Relaxed structures from a DFT study of Cu on Ru's site at the prismatic ⟨a⟩ edge dislocation in Ru (P63/mmc)

They can include metastable forms and reference structures, such as a clean host or a free molecule. Learned potentials proposed many of the starting structures, and made any amorphous part.

The defect in the dipole's cell (CuRu647), relaxed in PBEsol with the first 418 atoms held:
648
Lattice="36.5623 0 0 1.2785 27.9945 0 0 0 8.4954" pbc="T T T"
Ru 16.396 1.511 0.001
Ru 13.59 1.647 0.001
Ru 35.95 1.571 0.001
Ru 2.203 1.706 0.001
Ru 5.069 1.844 0.001
Ru 10.767 1.772 0.001
Ru 7.897 1.909 0.001
Ru 20.654 3.629 0.001
Ru 17.89 3.741 0.001
Ru 31.65 3.666 0.001
Ru 34.426 3.784 0.001
Ru 0.657 3.914 0.001
Ru 15.121 3.865 0.001
Ru 12.313 3.998 0.001
Ru 3.474 4.056 0.001
Ru 9.509 4.143 0.001
Ru 6.395 4.243 0.001
Ru 22.066 5.915 0.001
Ru 24.777 5.869 0.001
Ru 27.488 5.876 0.001
Ru 30.207 5.932 0.001
Ru 19.352 6 0.001
Ru 32.933 6.026 0.001
Ru 16.627 6.112 0.001
Ru 35.669 6.143 0.001
Ru 13.882 6.231 0.001
Ru 1.887 6.271 0.001
Ru 4.671 6.44 0
Ru 8.126 6.424 0.002
Ru 11.076 6.373 0.001
Ru 23.445 8.224 0.001
Ru 26.122 8.202 0.002
Ru 28.802 8.229 0.001
Ru 20.774 8.295 0.001
Ru 31.477 8.304 0.001
Ru 18.115 8.397 0.001
Ru 34.137 8.417 0.001
Ru 15.479 8.521 0.001
Ru 36.764 8.554 0.001
Ru 2.775 8.739 0.001
Ru 12.884 8.674 0.001
Ru 5.314 8.927 0
Ru 10.343 8.872 0.001
Ru 7.816 8.973 0
Ru 24.787 10.545 0.002
Ru 27.44 10.544 0.001
Ru 22.142 10.601 0.001
Ru 30.089 10.6 0.002
Ru 19.509 10.702 0.001
Ru 32.725 10.705 0.001
Ru 16.89 10.828 0.001
Ru 35.343 10.842 0.001
Ru 1.378 11.002 0.001
Ru 14.286 10.968 0.001
Ru 11.699 11.111 0
Ru 3.963 11.15 0
Ru 9.12 11.232 0
Ru 6.54 11.268 0
Ru 20.863 13.015 0.002
Ru 18.256 13.143 0.001
Ru 33.964 13.14 0.001
Ru 15.657 13.281 0.001
Ru 36.562 13.297 0.001
Ru 2.6 13.446 0.001
Ru 13.059 13.422 0.001
Ru 10.453 13.534 0
Ru 5.211 13.555 0
Ru 7.834 13.588 0
Ru 17.01 15.596 0.001
Ru 1.245 15.732 0.001
Ru 14.404 15.726 0.001
Ru 3.868 15.844 0.001
Ru 11.784 15.834 0.001
Ru 6.508 15.903 0
Ru 9.151 15.898 0
Ru 15.769 18.034 0.001
Ru 2.503 18.141 0.001
Ru 13.133 18.141 0.001
Ru 5.159 18.216 0.001
Ru 7.822 18.243 0
Ru 10.483 18.217 0.001
Ru 14.523 20.439 0.001
Ru 3.776 20.514 0.001
Ru 11.845 20.524 0.001
Ru 6.469 20.566 0.001
Ru 9.158 20.57 0.001
Ru 15.982 22.708 0.001
Ru 2.343 22.786 0.001
Ru 13.249 22.813 0.001
Ru 5.077 22.868 0.001
Ru 7.804 22.904 0.001
Ru 10.526 22.884 0.001
Ru 3.651 25.136 0.001
Ru 14.694 25.067 0.001
Ru 6.417 25.216 0.001
Ru 9.171 25.229 0.001
Ru 11.925 25.176 0.001
Ru 16.175 27.292 0.001
Ru 2.173 27.36 0.001
Ru 13.38 27.418 0.001
Ru 4.981 27.483 0.001
Ru 10.567 27.534 0.001
Ru 7.786 27.562 0.001
Ru 14.957 0.839 2.125
Ru 0.827 0.902 2.125
Ru 3.659 1.037 2.125
Ru 12.157 0.965 2.125
Ru 6.496 1.134 2.125
Ru 9.307 1.102 2.125
Ru 19.245 2.928 2.125
Ru 16.472 3.05 2.125
Ru 33.07 2.978 2.125
Ru 35.86 3.106 2.125
Ru 2.108 3.243 2.125
Ru 13.678 3.187 2.125
Ru 10.872 3.315 2.124
Ru 4.968 3.399 2.125
Ru 7.934 3.515 2.124
Ru 23.413 5.112 2.125
Ru 26.134 5.093 2.125
Ru 28.861 5.13 2.125
Ru 20.689 5.183 2.125
Ru 31.595 5.213 2.125
Ru 17.957 5.288 2.125
Ru 34.339 5.323 2.125
Ru 0.541 5.446 2.125
Ru 15.217 5.404 2.125
Ru 12.43 5.527 2.125
Ru 3.346 5.568 2.125
Ru 6.318 5.638 2.125
Ru 9.603 5.611 2.124
Ru 24.779 7.427 2.125
Ru 27.469 7.432 2.125
Ru 22.092 7.472 2.125
Ru 30.161 7.484 2.125
Ru 19.414 7.556 2.125
Ru 32.845 7.577 2.125
Ru 16.748 7.666 2.125
Ru 35.508 7.695 2.125
Ru 1.57 7.84 2.125
Ru 14.112 7.795 2.125
Ru 4.108 8.04 2.125
Ru 6.596 8.019 2.122
Ru 11.534 7.96 2.124
Ru 9.025 8.075 2.125
Ru 23.453 9.779 2.125
Ru 26.115 9.755 2.125
Ru 28.778 9.782 2.125
Ru 20.803 9.855 2.125
Ru 31.433 9.858 2.125
Ru 18.169 9.961 2.125
Ru 34.069 9.974 2.125
Ru 15.552 10.085 2.125
Ru 36.681 10.11 2.125
Ru 12.957 10.219 2.124
Ru 2.706 10.267 2.124
Ru 5.28 10.43 2.124
Ru 10.38 10.374 2.124
Ru 7.823 10.495 2.124
Ru 24.786 12.099 2.125
Ru 22.152 12.162 2.125
Ru 19.533 12.269 2.125
Ru 32.691 12.267 2.125
Ru 16.926 12.399 2.125
Ru 35.298 12.409 2.125
Ru 14.328 12.541 2.125
Ru 1.331 12.571 2.125
Ru 3.927 12.704 2.124
Ru 11.735 12.678 2.124
Ru 6.529 12.803 2.124
Ru 9.135 12.777 2.124
Ru 18.28 14.714 2.125
Ru 15.679 14.852 2.125
Ru 36.534 14.86 2.125
Ru 2.579 14.997 2.124
Ru 13.073 14.981 2.124
Ru 5.198 15.096 2.124
Ru 7.83 15.126 2.124
Ru 10.457 15.081 2.124
Ru 17.046 17.167 2.125
Ru 1.212 17.295 2.125
Ru 14.427 17.294 2.125
Ru 3.847 17.399 2.124
Ru 11.796 17.395 2.124
Ru 6.497 17.454 2.124
Ru 9.149 17.451 2.124
Ru 15.822 19.598 2.125
Ru 2.46 19.695 2.125
Ru 13.163 19.7 2.124
Ru 5.136 19.769 2.124
Ru 7.815 19.795 2.124
Ru 10.493 19.772 2.124
Ru 14.585 21.995 2.125
Ru 3.73 22.066 2.125
Ru 6.45 22.121 2.124
Ru 9.16 22.127 2.124
Ru 11.872 22.081 2.124
Ru 2.289 24.333 2.125
Ru 16.049 24.255 2.125
Ru 5.052 24.422 2.124
Ru 10.537 24.442 2.125
Ru 13.284 24.367 2.125
Ru 7.796 24.463 2.124
Ru 17.544 26.485 2.125
Ru 14.748 26.611 2.125
Ru 3.606 26.682 2.125
Ru 11.949 26.733 2.125
Ru 6.4 26.777 2.125
Ru 9.174 26.795 2.124
Ru 16.396 1.511 4.249
Ru 13.59 1.647 4.249
Ru 35.95 1.571 4.249
Ru 2.203 1.706 4.249
Ru 5.069 1.844 4.248
Ru 10.767 1.772 4.249
Ru 7.897 1.909 4.248
Ru 20.654 3.629 4.249
Ru 17.89 3.741 4.249
Ru 31.65 3.666 4.249
Ru 34.426 3.784 4.249
Ru 0.657 3.914 4.249
Ru 15.121 3.864 4.249
Ru 12.313 3.998 4.249
Ru 3.474 4.056 4.248
Ru 9.509 4.143 4.249
Ru 6.395 4.243 4.249
Ru 22.066 5.915 4.249
Ru 24.777 5.869 4.249
Ru 27.488 5.876 4.249
Ru 30.207 5.932 4.249
Ru 19.352 6 4.249
Ru 32.933 6.026 4.249
Ru 16.627 6.112 4.249
Ru 35.669 6.143 4.249
Ru 13.882 6.231 4.248
Ru 1.887 6.271 4.248
Ru 4.671 6.439 4.248
Ru 8.126 6.424 4.25
Ru 11.076 6.373 4.249
Ru 23.445 8.224 4.249
Ru 26.122 8.202 4.249
Ru 28.802 8.229 4.249
Ru 20.774 8.295 4.249
Ru 31.477 8.304 4.249
Ru 18.115 8.397 4.249
Ru 34.137 8.417 4.249
Ru 15.479 8.521 4.249
Ru 36.764 8.554 4.249
Ru 2.775 8.739 4.248
Ru 12.884 8.674 4.248
Ru 5.314 8.927 4.248
Ru 10.343 8.872 4.249
Ru 7.816 8.973 4.247
Ru 24.787 10.545 4.249
Ru 27.44 10.544 4.249
Ru 22.142 10.601 4.249
Ru 30.089 10.6 4.249
Ru 19.509 10.702 4.249
Ru 32.725 10.705 4.249
Ru 16.89 10.828 4.249
Ru 35.343 10.842 4.249
Ru 1.378 11.002 4.248
Ru 14.286 10.968 4.249
Ru 11.699 11.111 4.248
Ru 3.963 11.15 4.248
Ru 9.12 11.232 4.248
Ru 6.54 11.268 4.248
Ru 20.863 13.015 4.249
Ru 18.256 13.143 4.249
Ru 33.964 13.14 4.249
Ru 15.657 13.281 4.249
Ru 36.562 13.297 4.249
Ru 2.6 13.446 4.248
Ru 13.059 13.422 4.248
Ru 10.453 13.534 4.248
Ru 5.211 13.555 4.248
Ru 7.834 13.588 4.248
Ru 17.01 15.596 4.249
Ru 1.245 15.732 4.248
Ru 14.404 15.726 4.248
Ru 3.868 15.844 4.248
Ru 11.784 15.834 4.248
Ru 6.508 15.903 4.248
Ru 9.151 15.898 4.248
Ru 15.769 18.034 4.249
Ru 2.503 18.141 4.248
Ru 13.133 18.141 4.248
Ru 5.159 18.216 4.248
Ru 7.822 18.243 4.248
Ru 10.483 18.217 4.248
Ru 14.523 20.439 4.248
Ru 3.776 20.514 4.248
Ru 11.845 20.524 4.248
Ru 6.469 20.566 4.248
Ru 9.158 20.57 4.248
Ru 15.982 22.708 4.249
Ru 2.343 22.786 4.249
Ru 13.249 22.813 4.248
Ru 5.077 22.868 4.248
Ru 7.804 22.904 4.248
Ru 10.526 22.884 4.248
Ru 3.651 25.136 4.249
Ru 14.694 25.067 4.249
Ru 6.417 25.216 4.248
Ru 9.171 25.229 4.248
Ru 11.925 25.176 4.248
Ru 16.175 27.292 4.249
Ru 2.173 27.36 4.249
Ru 13.38 27.418 4.249
Ru 4.981 27.483 4.249
Ru 10.567 27.534 4.248
Ru 7.786 27.562 4.248
Ru 14.957 0.839 6.372
Ru 0.827 0.902 6.372
Ru 3.659 1.037 6.372
Ru 12.157 0.965 6.373
Ru 6.496 1.134 6.372
Ru 9.307 1.102 6.372
Ru 19.245 2.928 6.373
Ru 16.472 3.05 6.373
Ru 33.07 2.978 6.373
Ru 35.86 3.106 6.372
Ru 2.108 3.243 6.372
Ru 13.678 3.187 6.373
Ru 10.872 3.315 6.372
Ru 4.968 3.399 6.372
Ru 7.934 3.515 6.372
Ru 23.413 5.112 6.373
Ru 26.134 5.093 6.373
Ru 28.861 5.13 6.373
Ru 20.689 5.183 6.373
Ru 31.595 5.213 6.373
Ru 17.957 5.288 6.373
Ru 34.339 5.323 6.372
Ru 0.541 5.446 6.372
Ru 15.217 5.404 6.373
Ru 12.43 5.527 6.373
Ru 3.346 5.568 6.373
Ru 6.318 5.638 6.373
Ru 9.602 5.611 6.372
Ru 24.779 7.427 6.373
Ru 27.469 7.432 6.373
Ru 22.092 7.472 6.373
Ru 30.161 7.484 6.373
Ru 19.414 7.556 6.373
Ru 32.845 7.577 6.372
Ru 16.748 7.666 6.373
Ru 35.508 7.695 6.373
Ru 1.57 7.84 6.373
Ru 14.112 7.795 6.372
Ru 4.108 8.04 6.372
Ru 6.596 8.019 6.37
Ru 11.534 7.96 6.372
Ru 9.025 8.075 6.372
Ru 23.453 9.779 6.373
Ru 26.115 9.755 6.373
Ru 28.778 9.782 6.373
Ru 20.803 9.855 6.373
Ru 31.433 9.858 6.373
Ru 18.169 9.961 6.373
Ru 34.069 9.974 6.373
Ru 15.552 10.085 6.372
Ru 36.681 10.11 6.372
Ru 12.957 10.219 6.372
Ru 2.706 10.267 6.372
Ru 5.28 10.43 6.371
Ru 10.38 10.374 6.372
Ru 7.823 10.495 6.371
Ru 24.786 12.099 6.373
Ru 22.152 12.162 6.373
Ru 19.533 12.269 6.373
Ru 32.691 12.267 6.373
Ru 16.926 12.399 6.372
Ru 35.298 12.409 6.372
Ru 14.328 12.541 6.372
Ru 1.331 12.571 6.372
Ru 3.927 12.704 6.372
Ru 11.735 12.678 6.372
Ru 6.529 12.803 6.371
Ru 9.135 12.777 6.371
Ru 18.28 14.714 6.372
Ru 15.679 14.852 6.372
Ru 36.534 14.86 6.372
Ru 2.579 14.997 6.372
Ru 13.073 14.981 6.372
Ru 5.198 15.096 6.371
Ru 7.83 15.126 6.372
Ru 10.457 15.081 6.371
Ru 17.046 17.167 6.372
Ru 1.212 17.295 6.372
Ru 14.427 17.294 6.372
Ru 3.847 17.399 6.372
Ru 11.796 17.395 6.372
Ru 6.497 17.454 6.372
Ru 9.149 17.451 6.372
Ru 15.822 19.598 6.372
Ru 2.46 19.695 6.372
Ru 13.163 19.7 6.372
Ru 5.136 19.769 6.372
Ru 7.815 19.795 6.372
Ru 10.493 19.772 6.372
Ru 14.585 21.995 6.372
Ru 3.73 22.066 6.372
Ru 6.45 22.121 6.372
Ru 9.16 22.127 6.372
Ru 11.872 22.081 6.372
Ru 2.289 24.333 6.372
Ru 16.049 24.255 6.372
Ru 5.052 24.422 6.372
Ru 10.537 24.442 6.372
Ru 13.284 24.367 6.372
Ru 7.796 24.463 6.372
Ru 17.544 26.485 6.372
Ru 14.748 26.611 6.372
Ru 3.606 26.682 6.372
Ru 11.949 26.733 6.372
Ru 6.4 26.777 6.372
Ru 9.174 26.795 6.372
Ru 24.764 1.208 0.001
Ru 27.539 1.224 0.001
Ru 21.981 1.27 0.001
Ru 30.333 1.312 0.001
Ru 19.19 1.384 0.001
Ru 33.134 1.436 0.001
Ru 26.142 3.535 0.001
Ru 23.401 3.554 0.001
Ru 28.887 3.574 0.001
Ru 23.48 12.919 0.002
Ru 26.107 12.874 0.002
Ru 28.738 12.904 0.002
Ru 31.357 13 0.001
Ru 24.805 15.223 0.002
Ru 27.408 15.202 0.002
Ru 22.204 15.321 0.001
Ru 30.011 15.288 0.002
Ru 32.607 15.427 0.001
Ru 19.61 15.454 0.001
Ru 35.201 15.588 0.001
Ru 26.124 17.539 0.002
Ru 23.564 17.629 0.002
Ru 28.666 17.572 0.002
Ru 31.233 17.728 0.002
Ru 20.984 17.776 0.001
Ru 18.387 17.91 0.001
Ru 33.82 17.886 0.001
Ru 36.431 18.026 0.001
Ru 24.926 19.943 0.001
Ru 22.41 20.039 0.001
Ru 27.374 19.965 0.004
Ru 29.836 19.974 0.001
Ru 19.829 20.2 0.001
Ru 32.375 20.151 0.001
Ru 17.19 20.328 0.001
Ru 34.991 20.303 0.001
Ru 1.092 20.423 0.001
Ru 24.328 22.388 0.001
Cu 27.509 22.417 0
Ru 30.609 22.414 0.001
Ru 21.52 22.472 0.001
Ru 18.722 22.59 0.001
Ru 33.37 22.551 0.001
Ru 36.158 22.675 0.001
Ru 25.931 24.539 0.002
Ru 28.978 24.587 0.001
Ru 23.074 24.684 0.001
Ru 20.255 24.808 0.001
Ru 31.812 24.752 0.001
Ru 17.468 24.944 0.001
Ru 34.638 24.887 0.001
Ru 37.427 25.02 0.001
Ru 24.635 26.897 0.001
Ru 27.439 26.854 0.001
Ru 30.254 26.943 0.001
Ru 21.781 27.03 0.001
Ru 33.105 27.089 0.001
Ru 18.981 27.157 0.001
Ru 35.917 27.226 0.001
Ru 26.152 0.44 2.123
Ru 23.363 0.472 2.123
Ru 28.954 0.512 2.123
Ru 20.558 0.579 2.124
Ru 31.762 0.633 2.124
Ru 17.763 0.704 2.125
Ru 34.576 0.769 2.125
Ru 22.013 2.823 2.125
Ru 24.768 2.771 2.125
Ru 27.523 2.784 2.126
Ru 30.288 2.86 2.125
Ru 27.429 12.096 2.126
Ru 30.068 12.155 2.125
Ru 26.104 14.411 2.124
Ru 28.726 14.443 2.125
Ru 23.486 14.466 2.125
Ru 31.338 14.549 2.125
Ru 20.879 14.574 2.125
Ru 33.938 14.699 2.125
Ru 27.401 16.735 2.125
Ru 24.823 16.771 2.124
Ru 29.979 16.84 2.126
Ru 22.243 16.888 2.125
Ru 19.653 17.027 2.125
Ru 32.561 16.996 2.125
Ru 35.159 17.153 2.125
Ru 26.128 19.036 2.13
Ru 23.6 19.126 2.124
Ru 28.639 19.064 2.132
Ru 31.175 19.243 2.126
Ru 21.056 19.321 2.125
Ru 33.741 19.44 2.125
Ru 18.46 19.473 2.125
Ru 36.364 19.583 2.125
Ru 22.861 21.622 2.134
Ru 25.86 21.584 2.113
Ru 29.131 21.578 2.109
Ru 32.044 21.711 2.134
Ru 20.062 21.765 2.124
Ru 17.312 21.883 2.125
Ru 34.817 21.857 2.124
Ru 1.002 21.972 2.125
Ru 27.501 23.795 2.147
Ru 24.442 23.851 2.127
Ru 30.442 23.917 2.126
Ru 21.625 23.999 2.127
Ru 18.819 24.129 2.124
Ru 33.269 24.082 2.128
Ru 36.07 24.212 2.124
Ru 26.023 26.113 2.126
Ru 28.868 26.15 2.125
Ru 23.174 26.225 2.127
Ru 20.347 26.348 2.125
Ru 31.717 26.283 2.127
Ru 34.547 26.422 2.125
Ru 37.358 26.558 2.125
Ru 24.764 1.208 4.249
Ru 27.538 1.224 4.249
Ru 21.982 1.27 4.249
Ru 30.332 1.314 4.249
Ru 19.191 1.384 4.249
Ru 33.133 1.436 4.249
Ru 26.142 3.537 4.249
Ru 23.4 3.556 4.249
Ru 28.889 3.576 4.249
Ru 23.479 12.918 4.249
Ru 26.106 12.872 4.249
Ru 28.738 12.902 4.249
Ru 31.357 13 4.249
Ru 24.804 15.223 4.249
Ru 27.408 15.2 4.25
Ru 22.204 15.321 4.249
Ru 30.012 15.288 4.249
Ru 32.607 15.427 4.249
Ru 19.61 15.453 4.249
Ru 35.201 15.588 4.249
Ru 26.12 17.513 4.25
Ru 23.562 17.625 4.249
Ru 28.663 17.554 4.25
Ru 31.233 17.724 4.25
Ru 20.983 17.777 4.249
Ru 18.387 17.91 4.249
Ru 33.82 17.888 4.249
Ru 36.431 18.025 4.249
Ru 24.919 19.938 4.248
Ru 22.405 20.031 4.249
Ru 29.835 19.969 4.249
Ru 32.375 20.146 4.249
Ru 19.828 20.2 4.249
Ru 17.191 20.328 4.249
Ru 34.992 20.303 4.249
Ru 1.092 20.423 4.249
Ru 24.388 22.392 4.249
Ru 27.518 22.391 4.247
Ru 30.538 22.418 4.249
Ru 21.507 22.47 4.248
Ru 18.725 22.59 4.249
Ru 33.384 22.55 4.249
Ru 36.155 22.675 4.249
Ru 25.974 24.538 4.249
Ru 28.954 24.596 4.248
Ru 23.083 24.675 4.249
Ru 31.802 24.741 4.249
Ru 20.257 24.81 4.249
Ru 17.469 24.944 4.248
Ru 34.638 24.889 4.249
Ru 37.427 25.019 4.249
Ru 24.62 26.912 4.249
Ru 27.439 26.874 4.249
Ru 21.782 27.03 4.249
Ru 30.267 26.958 4.249
Ru 33.103 27.088 4.249
Ru 18.981 27.157 4.249
Ru 35.918 27.226 4.249
Ru 27.365 19.984 4.253
Ru 27.5 23.795 6.348
Ru 26.152 0.44 6.375
Ru 23.363 0.472 6.375
Ru 28.954 0.512 6.375
Ru 20.558 0.579 6.373
Ru 31.762 0.633 6.373
Ru 17.763 0.704 6.372
Ru 34.575 0.769 6.373
Ru 22.013 2.823 6.373
Ru 24.768 2.771 6.372
Ru 27.523 2.784 6.372
Ru 30.288 2.86 6.373
Ru 27.429 12.096 6.373
Ru 30.068 12.154 6.373
Ru 26.104 14.411 6.375
Ru 28.726 14.443 6.374
Ru 23.486 14.466 6.373
Ru 31.338 14.549 6.373
Ru 20.879 14.574 6.373
Ru 33.938 14.699 6.373
Ru 27.401 16.735 6.374
Ru 24.823 16.77 6.375
Ru 29.979 16.84 6.373
Ru 22.243 16.888 6.373
Ru 19.653 17.028 6.373
Ru 32.561 16.996 6.373
Ru 35.159 17.154 6.373
Ru 26.128 19.035 6.369
Ru 23.6 19.126 6.373
Ru 28.639 19.064 6.368
Ru 31.175 19.242 6.373
Ru 21.056 19.321 6.373
Ru 33.741 19.44 6.373
Ru 18.46 19.473 6.373
Ru 36.364 19.583 6.373
Ru 22.861 21.622 6.363
Ru 25.86 21.583 6.379
Ru 29.131 21.578 6.389
Ru 32.043 21.711 6.364
Ru 20.062 21.765 6.374
Ru 17.312 21.882 6.372
Ru 34.817 21.857 6.374
Ru 1.003 21.972 6.372
Ru 24.442 23.851 6.369
Ru 30.442 23.917 6.372
Ru 21.624 23.999 6.37
Ru 18.819 24.129 6.373
Ru 33.269 24.082 6.37
Ru 36.07 24.212 6.373
Ru 26.023 26.113 6.371
Ru 28.868 26.149 6.373
Ru 23.174 26.225 6.369
Ru 20.347 26.348 6.372
Ru 31.717 26.283 6.37
Ru 34.547 26.422 6.372
Ru 37.358 26.557 6.373
